Relaxed structures from a DFT study of interstitial C at the metastable form of the coincidence interface of Al-terminated θ-CuAl2(001) with N-terminated WC-type TaN(0001)

They can include metastable forms and reference structures, such as a clean host or a free molecule. Learned potentials proposed many of the starting structures, and made any amorphous part.

A slab (Al70CCu35N60Ta45), relaxed in r2SCAN with the first 48 atoms held:
211
Lattice="6.0007 6.0007 0 -12.0015 6.0007 0 0 0 35.68" pbc="T T F"
Ta 0.406 1.334 13.439
Ta 2.379 3.336 13.401
Ta -6.038 5.78 13.444
Ta -8.828 6.54 13.379
Ta -4.007 7.711 13.428
Ta -4.772 10.523 13.443
Ta -2.414 2.139 13.466
Ta -5.202 2.934 13.484
Ta -0.398 4.147 13.478
Ta -3.206 4.921 13.535
Ta 4.409 5.306 13.467
Ta 1.585 6.112 13.48
Ta -1.187 6.921 13.515
Ta -6.847 8.548 13.485
Ta -2.041 9.744 13.464
N 0.813 2.938 14.83
N -1.954 3.702 14.824
N -4.922 4.561 14.791
N -7.68 5.395 14.809
N 0.007 5.747 14.82
N -10.389 6.131 14.807
N -2.795 6.582 14.825
N -5.625 7.399 14.766
N 2.019 7.687 14.844
N -8.499 8.133 14.788
N -3.623 9.255 14.849
N -1.195 0.928 14.883
N 2.797 4.888 14.87
N -6.329 10.164 14.871
N -0.79 8.56 15.039
Al -6.528 4.344 15.823
Al -5.279 8.895 15.844
Al -0.747 2.615 15.869
Al 3.145 6.457 15.865
Al -8.827 6.557 15.943
Al -2.45 8.074 15.897
Al -5.905 11.74 15.856
Al 2.391 3.307 15.981
Cu -4.434 6.116 15.994
Al 0.831 8.003 16.276
Cu -2.296 4.646 16.617
Al 0.194 5.395 16.667
Al -6.345 6.666 17.546
Al -4.558 4.31 17.619
Cu -1.106 0.701 17.705
Cu -2.805 2.608 17.842
Cu -3.472 9.281 17.811
Cu -8.476 8.254 17.87
C -6.648 6.375 5.766
N -7.478 5.493 6.099
N -5.767 7.205 6.102
N -1.234 0.958 6.521
N 0.75 3.001 6.526
N -2.04 3.761 6.528
N 2.725 4.977 6.53
N -0.068 5.794 6.545
N -10.406 6.172 6.487
N -2.865 6.536 6.503
N 1.968 7.766 6.526
N -8.404 8.133 6.503
N -0.812 8.59 6.499
N -3.625 9.351 6.455
N -6.45 10.133 6.494
N -4.843 4.569 6.558
Ta -4.818 10.543 7.489
Ta 0.404 1.341 7.559
Ta -2.413 2.137 7.587
Ta -5.235 2.945 7.563
Ta 2.436 3.29 7.566
Ta -0.413 4.145 7.581
Ta -3.222 4.959 7.569
Ta 4.383 5.322 7.568
Ta 1.578 6.14 7.582
Ta -8.822 6.547 7.635
Ta -1.276 7.001 7.581
Ta -4.034 7.772 7.576
Ta -6.821 8.547 7.642
Ta -2.046 9.757 7.575
Ta -5.987 5.711 7.748
N -1.211 0.932 9.133
N 0.785 2.93 9.14
N -2.009 3.731 9.149
N 2.797 4.94 9.145
N -7.627 5.333 9.135
N -10.416 6.144 9.122
N -5.612 7.352 9.14
N 1.994 7.732 9.148
N -8.418 8.145 9.143
N -3.593 9.317 9.116
N -6.425 10.136 9.131
N -4.821 4.546 9.165
N -0.001 5.727 9.151
N -2.806 6.538 9.153
N -0.816 8.532 9.15
Ta 0.385 1.331 10.542
Ta 2.387 3.338 10.539
Ta -8.814 6.53 10.537
Ta -4.005 7.727 10.546
Ta -2.005 9.727 10.549
Ta -4.809 10.53 10.529
Ta -2.409 2.132 10.567
Ta -5.208 2.929 10.576
Ta -0.408 4.131 10.565
Ta -3.205 4.93 10.583
Ta 4.394 5.335 10.555
Ta -6.011 5.735 10.577
Ta 1.595 6.132 10.566
Ta -1.202 6.928 10.574
Ta -6.81 8.538 10.559
N -1.212 0.931 11.994
N 0.783 2.931 11.979
N -2.016 3.738 12.021
N -4.812 4.536 12.025
N 2.799 4.941 11.993
N -7.618 5.33 11.985
N -0.01 5.74 12.017
N -10.425 6.131 11.968
N -2.798 6.519 12.018
N -5.624 7.352 11.987
N 1.986 7.739 12.015
N -8.415 8.143 11.969
N -0.809 8.537 12.015
N -3.607 9.33 11.979
N -6.406 10.137 11.997
Cu 1.271 1.341 17.722
Cu 2.111 6.447 18.09
Cu -0.432 3.442 18.181
Cu -6.977 3.912 18.22
Cu -3.821 6.728 18.235
Cu -6.105 9.142 18.188
Al -8.837 5.575 18.511
Al 3.82 4.665 18.9
Al -2.374 4.768 19.241
Al -1.721 7.692 19.209
Al -5.537 11.481 19.315
Al 1.674 2.99 19.613
Al 0.251 5.697 19.554
Al -4.452 2.562 19.73
Al -1.52 1.545 19.813
Al -5.616 5.472 19.813
Al -7.354 7.47 19.893
Al -4.383 8.655 19.916
Cu 2.406 6.388 20.608
Cu -9.63 6.654 20.572
Cu -6.584 3.388 20.684
Cu -0.572 3.614 20.678
Cu -3.519 6.444 20.701
Cu -6.532 9.6 20.666
Al 4.495 5.576 21.81
Al 0.402 1.525 21.907
Al -7.651 5.466 21.87
Al -1.528 5.564 21.95
Al -8.69 8.625 21.941
Al -4.5 10.519 21.921
Al -2.677 2.567 21.966
Al -4.54 4.384 22.007
Al 1.395 4.518 21.985
Al -5.643 7.389 21.954
Al 0.372 7.428 21.974
Al -2.609 8.514 21.95
Cu -6.658 3.467 23.124
Cu -0.593 3.527 23.115
Cu -9.601 6.507 23.131
Cu -3.566 6.472 23.109
Cu 2.389 6.5 23.14
Cu -6.571 9.543 23.133
Al 3.323 4.411 23.989
Al -7.507 7.414 24.069
Al -4.598 8.505 24.15
Al -5.717 11.675 24.124
Al -1.626 1.568 24.167
Al -5.662 5.49 24.208
Al -2.68 4.413 24.268
Al 1.448 2.437 24.426
Al -4.627 2.479 24.359
Al -8.754 4.476 24.384
Al 0.377 5.457 24.391
Al -1.573 7.401 24.366
Cu -6.697 3.388 25.567
Cu -0.589 3.412 25.591
Cu -3.661 6.599 25.566
Al 2.629 6.349 25.864
Al -6.657 9.767 25.887
Cu -6.008 7.178 26.143
Cu -0.771 0.84 26.321
Cu 2.871 3.926 26.279
Cu 0.239 7.167 26.275
Cu -2.88 2.797 26.373
Al -4.737 4.566 26.516
Al -10.465 5.744 26.541
Al -1.752 5.366 26.604
Al -8.442 7.648 26.557
Al -4.086 9.013 26.675
Al -7.672 5.155 26.825
Cu 1.166 2.305 26.984
Cu 0.802 4.911 27.162
Cu -2.009 7.798 27.227
Al -0.876 3.265 28.181
Al 4.034 5.366 28.164
Al -3.932 6.605 28.17
Al -0.056 8.888 28.249
Al 1.975 7.119 28.415
Al -6.495 8.031 28.514
Al 0.221 0.869 28.792
Al 2.8 3.079 28.755
Al -3.486 3.873 28.757
Al -0.584 6.222 28.821
Al -5.119 10.326 28.895
Al -8.961 6.352 28.979
Al -2.534 9.633 28.977
Al -6.186 5.375 29.138

A slab (Al70CCu35N60Ta45), relaxed in r2SCAN with the first 48 atoms held:
211
Lattice="6.0007 6.0007 0 -12.0015 6.0007 0 0 0 35.68" pbc="T T F"
Ta 0.406 1.334 13.439
Ta 2.379 3.336 13.401
Ta -6.038 5.78 13.444
Ta -8.828 6.54 13.379
Ta -4.007 7.711 13.428
Ta -4.772 10.523 13.443
Ta -2.414 2.139 13.466
Ta -5.202 2.934 13.484
Ta -0.398 4.147 13.478
Ta -3.206 4.921 13.535
Ta 4.409 5.306 13.467
Ta 1.585 6.112 13.48
Ta -1.187 6.921 13.515
Ta -6.847 8.548 13.485
Ta -2.041 9.744 13.464
N 0.813 2.938 14.83
N -1.954 3.702 14.824
N -4.922 4.561 14.791
N -7.68 5.395 14.809
N 0.007 5.747 14.82
N -10.389 6.131 14.807
N -2.795 6.582 14.825
N -5.625 7.399 14.766
N 2.019 7.687 14.844
N -8.499 8.133 14.788
N -3.623 9.255 14.849
N -1.195 0.928 14.883
N 2.797 4.888 14.87
N -6.329 10.164 14.871
N -0.79 8.56 15.039
Al -6.528 4.344 15.823
Al -5.279 8.895 15.844
Al -0.747 2.615 15.869
Al 3.145 6.457 15.865
Al -8.827 6.557 15.943
Al -2.45 8.074 15.897
Al -5.905 11.74 15.856
Al 2.391 3.307 15.981
Cu -4.434 6.116 15.994
Al 0.831 8.003 16.276
Cu -2.296 4.646 16.617
Al 0.194 5.395 16.667
Al -6.345 6.666 17.546
Al -4.558 4.31 17.619
Cu -1.106 0.701 17.705
Cu -2.805 2.608 17.842
Cu -3.472 9.281 17.811
Cu -8.476 8.254 17.87
N -1.285 1.008 6.515
N 0.716 3.008 6.51
N -2.081 3.806 6.535
N -4.876 4.602 6.535
N 2.718 5.011 6.513
N -7.678 5.402 6.508
N -0.08 5.806 6.534
N -10.485 6.207 6.499
N -2.877 6.602 6.536
N -5.68 7.405 6.512
N 1.92 7.806 6.533
N -8.483 8.209 6.498
N -0.877 8.601 6.533
N -3.679 9.405 6.512
N -6.485 10.209 6.506
Ta 0.368 1.355 7.565
Ta -2.43 2.154 7.592
Ta -5.227 2.952 7.6
Ta 2.369 3.357 7.561
Ta -0.429 4.154 7.59
Ta -3.226 4.952 7.605
Ta 4.369 5.357 7.573
Ta -6.029 5.753 7.578
Ta 1.571 6.155 7.591
Ta -8.831 6.555 7.553
Ta -1.226 6.951 7.603
Ta -4.029 7.754 7.578
Ta -6.83 8.556 7.566
Ta -2.028 9.753 7.578
Ta -4.832 10.555 7.564
N -1.212 0.933 9.141
N 0.786 2.936 9.135
N 2.791 4.938 9.14
N -7.603 5.324 9.136
N -10.412 6.129 9.124
N -5.606 7.33 9.14
N -8.407 8.135 9.124
N -3.603 9.326 9.14
N -6.409 10.132 9.134
N -2.01 3.733 9.162
N -4.803 4.528 9.163
N -0.008 5.734 9.161
N -2.801 6.525 9.165
N 1.991 7.733 9.161
N -0.803 8.526 9.162
Ta 0.388 1.331 10.541
Ta 2.391 3.334 10.535
Ta -8.81 6.53 10.524
Ta -6.809 8.534 10.547
Ta -4.809 10.529 10.542
Ta -2.409 2.132 10.571
Ta -5.208 2.931 10.581
Ta -0.411 4.133 10.568
Ta -3.208 4.929 10.588
Ta 4.394 5.333 10.554
Ta -6.007 5.731 10.554
Ta 1.593 6.134 10.569
Ta -1.205 6.93 10.585
Ta -4.005 7.725 10.554
Ta -2.004 9.727 10.557
N -1.21 0.93 11.994
N 0.785 2.931 11.978
N -2.016 3.737 12.025
N -4.814 4.537 12.026
N 2.799 4.939 11.992
N -7.615 5.333 11.98
N -0.01 5.74 12.019
N -10.423 6.135 11.968
N -2.799 6.518 12.026
N -5.626 7.349 11.982
N 1.987 7.739 12.019
N -8.414 8.142 11.964
N -0.809 8.538 12.024
N -3.607 9.33 11.986
N -6.409 10.135 11.997
Cu 1.285 1.323 17.726
Cu 2.143 6.443 18.111
Cu -0.422 3.432 18.164
Cu -6.982 3.894 18.2
Cu -3.833 6.727 18.241
Cu -6.097 9.145 18.204
Al -8.831 5.568 18.501
Al 3.836 4.659 18.914
Al -2.376 4.796 19.22
Al -1.724 7.673 19.194
Al -5.553 11.5 19.349
Al 0.266 5.695 19.55
Al 1.685 2.995 19.626
Al -4.42 2.533 19.74
Al -1.589 1.499 19.818
Al -5.611 5.457 19.8
Al -7.33 7.484 19.902
Al -4.4 8.637 19.926
Cu -9.622 6.668 20.523
Cu -0.603 3.611 20.61
Cu -6.566 3.345 20.662
Cu -3.55 6.446 20.726
Cu 2.389 6.359 20.691
Cu -6.531 9.604 20.703
Al -7.643 5.444 21.739
Al 0.356 1.459 21.792
Al 4.431 5.516 21.92
Al -1.56 5.578 21.926
Al -2.612 8.523 21.944
Al -4.513 10.508 21.938
Al -2.714 2.476 22.009
Al -4.516 4.373 21.971
Al 1.401 4.487 22.007
Al -5.657 7.408 22.044
Al 0.392 7.407 22.032
Al -8.692 8.63 21.983
Cu -0.656 3.518 22.996
Cu -6.615 3.475 23.099
Cu -9.589 6.507 23.094
Cu -3.608 6.496 23.151
Cu -6.613 9.508 23.189
Cu 2.403 6.418 23.286
Al 1.318 2.504 24.091
Al -7.506 7.392 24.142
Al -5.72 11.628 24.085
Al -1.598 1.571 24.245
Al -2.692 4.39 24.182
Al -8.589 4.526 24.178
Al -5.635 5.441 24.18
Al 0.252 5.55 24.286
Al -1.656 7.514 24.304
Al -4.584 8.633 24.329
Al -4.667 2.524 24.399
Al 3.358 4.287 24.401
Cu -0.563 3.549 25.477
Cu -6.722 3.581 25.623
Cu -3.801 6.582 25.603
Al 2.414 6.407 25.83
Al -9.468 6.571 25.873
Cu 0.134 1.202 25.986
Cu -2.782 2.735 26.294
Cu 1.759 3.103 26.438
Al -6.349 6.324 26.546
Al -7.715 8.614 26.556
Al -2.003 5.158 26.655
Al -3.061 9.796 26.708
Al -4.601 4.366 26.842
Cu -1.66 7.56 26.765
Cu -5.207 8.55 26.812
Al -6.132 10.892 26.775
Cu 0.437 5.404 26.855
Cu 0.784 7.961 26.895
Cu 3.386 4.725 27.349
Al -1.709 0.972 27.842
Al -0.389 3.299 28.016
Al -3.684 6.903 28.082
Al -11.029 6.899 28.355
Al -8.301 6.161 28.471
Al -1.106 9.189 28.567
Al 1.879 6.15 28.714
C -2.715 10.271 28.653
Al -9.193 8.787 28.841
Al -0.805 6.4 28.873
Al -4.64 10.086 28.92
Al -6.364 7.99 29.041
Al -2.745 4.509 29.172
Al -4.61 2.722 29.27
Al -5.514 5.37 29.252

A slab (Al70Cu35N60Ta45), relaxed in r2SCAN with the first 48 atoms held:
210
Lattice="6.0007 6.0007 0 -12.0015 6.0007 0 0 0 35.68" pbc="T T F"
Ta 0.406 1.334 13.439
Ta 2.379 3.336 13.401
Ta -6.038 5.78 13.444
Ta -8.828 6.54 13.379
Ta -4.007 7.711 13.428
Ta -4.772 10.523 13.443
Ta -2.414 2.139 13.466
Ta -5.202 2.934 13.484
Ta -0.398 4.147 13.478
Ta -3.206 4.921 13.535
Ta 4.409 5.306 13.467
Ta 1.585 6.112 13.48
Ta -1.187 6.921 13.515
Ta -6.847 8.548 13.485
Ta -2.041 9.744 13.464
N 0.813 2.938 14.83
N -1.954 3.702 14.824
N -4.922 4.561 14.791
N -7.68 5.395 14.809
N 0.007 5.747 14.82
N -10.389 6.131 14.807
N -2.795 6.582 14.825
N -5.625 7.399 14.766
N 2.019 7.687 14.844
N -8.499 8.133 14.788
N -3.623 9.255 14.849
N -1.195 0.928 14.883
N 2.797 4.888 14.87
N -6.329 10.164 14.871
N -0.79 8.56 15.039
Al -6.528 4.344 15.823
Al -5.279 8.895 15.844
Al -0.747 2.615 15.869
Al 3.145 6.457 15.865
Al -8.827 6.557 15.943
Al -2.45 8.074 15.897
Al -5.905 11.74 15.856
Al 2.391 3.307 15.981
Cu -4.434 6.116 15.994
Al 0.831 8.003 16.276
Cu -2.296 4.646 16.617
Al 0.194 5.395 16.667
Al -6.345 6.666 17.546
Al -4.558 4.31 17.619
Cu -1.106 0.701 17.705
Cu -2.805 2.608 17.842
Cu -3.472 9.281 17.811
Cu -8.476 8.254 17.87
N -1.285 1.008 6.515
N 0.716 3.008 6.51
N -2.081 3.806 6.535
N -4.876 4.602 6.535
N 2.718 5.01 6.514
N -7.678 5.402 6.508
N -0.08 5.806 6.534
N -10.485 6.207 6.499
N -2.877 6.602 6.536
N -5.68 7.405 6.512
N 1.92 7.806 6.534
N -8.483 8.209 6.498
N -0.877 8.601 6.533
N -3.679 9.405 6.512
N -6.485 10.209 6.506
Ta 0.368 1.355 7.565
Ta -2.43 2.154 7.592
Ta -5.227 2.951 7.6
Ta 2.369 3.357 7.561
Ta -0.429 4.154 7.59
Ta -3.226 4.951 7.605
Ta 4.369 5.357 7.573
Ta -6.029 5.753 7.578
Ta 1.571 6.155 7.591
Ta -8.831 6.555 7.553
Ta -1.227 6.951 7.603
Ta -4.029 7.754 7.579
Ta -6.83 8.556 7.566
Ta -2.028 9.753 7.578
Ta -4.832 10.555 7.564
N -1.212 0.933 9.141
N 0.786 2.935 9.135
N 2.791 4.938 9.14
N -7.603 5.324 9.136
N -10.412 6.129 9.124
N -5.606 7.33 9.14
N -8.407 8.135 9.125
N -3.603 9.326 9.14
N -6.409 10.132 9.134
N -2.01 3.733 9.162
N -4.803 4.528 9.163
N -0.008 5.734 9.162
N -2.801 6.525 9.165
N 1.991 7.733 9.161
N -0.803 8.526 9.162
Ta 0.388 1.331 10.542
Ta 2.391 3.334 10.535
Ta -8.81 6.53 10.525
Ta -6.809 8.534 10.547
Ta -4.809 10.529 10.542
Ta -2.409 2.132 10.571
Ta -5.208 2.931 10.581
Ta -0.411 4.133 10.568
Ta -3.208 4.929 10.588
Ta 4.394 5.333 10.555
Ta -6.007 5.731 10.555
Ta 1.593 6.134 10.57
Ta -1.205 6.93 10.585
Ta -4.006 7.725 10.554
Ta -2.004 9.727 10.557
N -1.21 0.93 11.994
N 0.785 2.931 11.978
N -2.016 3.737 12.025
N -4.814 4.537 12.026
N 2.799 4.939 11.992
N -7.615 5.332 11.98
N -0.01 5.74 12.019
N -10.423 6.135 11.968
N -2.799 6.518 12.026
N -5.626 7.349 11.982
N 1.987 7.739 12.019
N -8.414 8.142 11.964
N -0.809 8.538 12.023
N -3.607 9.33 11.986
N -6.409 10.135 11.997
Cu 1.29 1.325 17.747
Cu 2.134 6.444 18.113
Cu -0.442 3.449 18.165
Cu -6.972 3.883 18.199
Cu -6.101 9.151 18.197
Cu -3.841 6.734 18.252
Al -8.806 5.558 18.481
Al 3.843 4.673 18.941
Al -2.388 4.812 19.225
Al -1.731 7.68 19.209
Al -5.537 11.471 19.308
Al 0.244 5.702 19.548
Al 1.653 3.067 19.582
Al -1.602 1.506 19.819
Al -4.389 2.565 19.765
Al -5.596 5.458 19.803
Al -7.305 7.501 19.882
Al -4.404 8.654 19.926
Cu -9.637 6.735 20.417
Cu -0.641 3.614 20.629
Cu -6.555 3.353 20.654
Cu 2.381 6.365 20.68
Cu -6.534 9.613 20.728
Cu -3.55 6.463 20.751
Al -7.67 5.439 21.649
Al 0.349 1.487 21.76
Al 4.463 5.551 21.93
Al -2.612 8.554 21.941
Al -8.707 8.666 21.896
Al -4.544 10.509 21.939
Al -4.491 4.386 21.989
Al 1.344 4.51 21.986
Al -1.566 5.568 21.95
Al -5.65 7.417 22.031
Al 0.38 7.412 22.005
Al -2.692 2.492 22.051
Cu -9.597 6.532 22.951
Cu -6.6 3.498 23.088
Cu -0.669 3.524 23.058
Cu -3.6 6.519 23.172
Cu 2.386 6.466 23.261
Cu -6.643 9.509 23.262
Al -7.518 7.285 24.003
Al 1.297 2.444 24.061
Al 3.208 4.334 24.147
Al -8.585 4.579 24.096
Al -5.589 5.435 24.224
Al -5.594 11.603 24.174
Al -1.529 1.522 24.311
Al -4.641 2.542 24.34
Al -2.639 4.497 24.326
Al 0.268 5.497 24.332
Al -1.609 7.497 24.253
Al -4.552 8.644 24.302
Cu -6.699 3.496 25.584
Cu -0.571 3.503 25.613
Cu -3.712 6.602 25.639
Al 2.407 6.351 25.826
Al -9.243 6.644 26.011
Cu 0.382 1.208 26.068
Cu -2.887 2.771 26.146
Al -7.529 8.945 26.107
Cu 1.943 3.37 26.2
Al -6.379 6.504 26.516
Al -2.992 9.678 26.528
Al -4.68 4.461 26.736
Cu -1.538 7.405 26.707
Cu -5.158 8.637 26.754
Al -6.007 10.944 26.935
Cu 0.366 5.436 26.952
Cu 0.877 7.982 26.951
Al -2.067 4.977 27.127
Cu 3.516 4.828 27.452
Al -1.575 1.123 27.663
Al 0.174 3.155 28.055
Al -3.648 7.19 28.099
Al -0.861 9.273 28.271
Al -8.202 5.724 28.407
Al -9.033 8.572 28.447
Al -10.811 6.657 28.518
Al -3.377 2.95 28.674
Al 1.977 6.351 28.666
Al -6.441 8.041 28.876
Al -4.364 9.923 28.9
Al -0.76 6.588 29
Al -5.572 5.462 29.166
Al -2.956 5.254 29.804
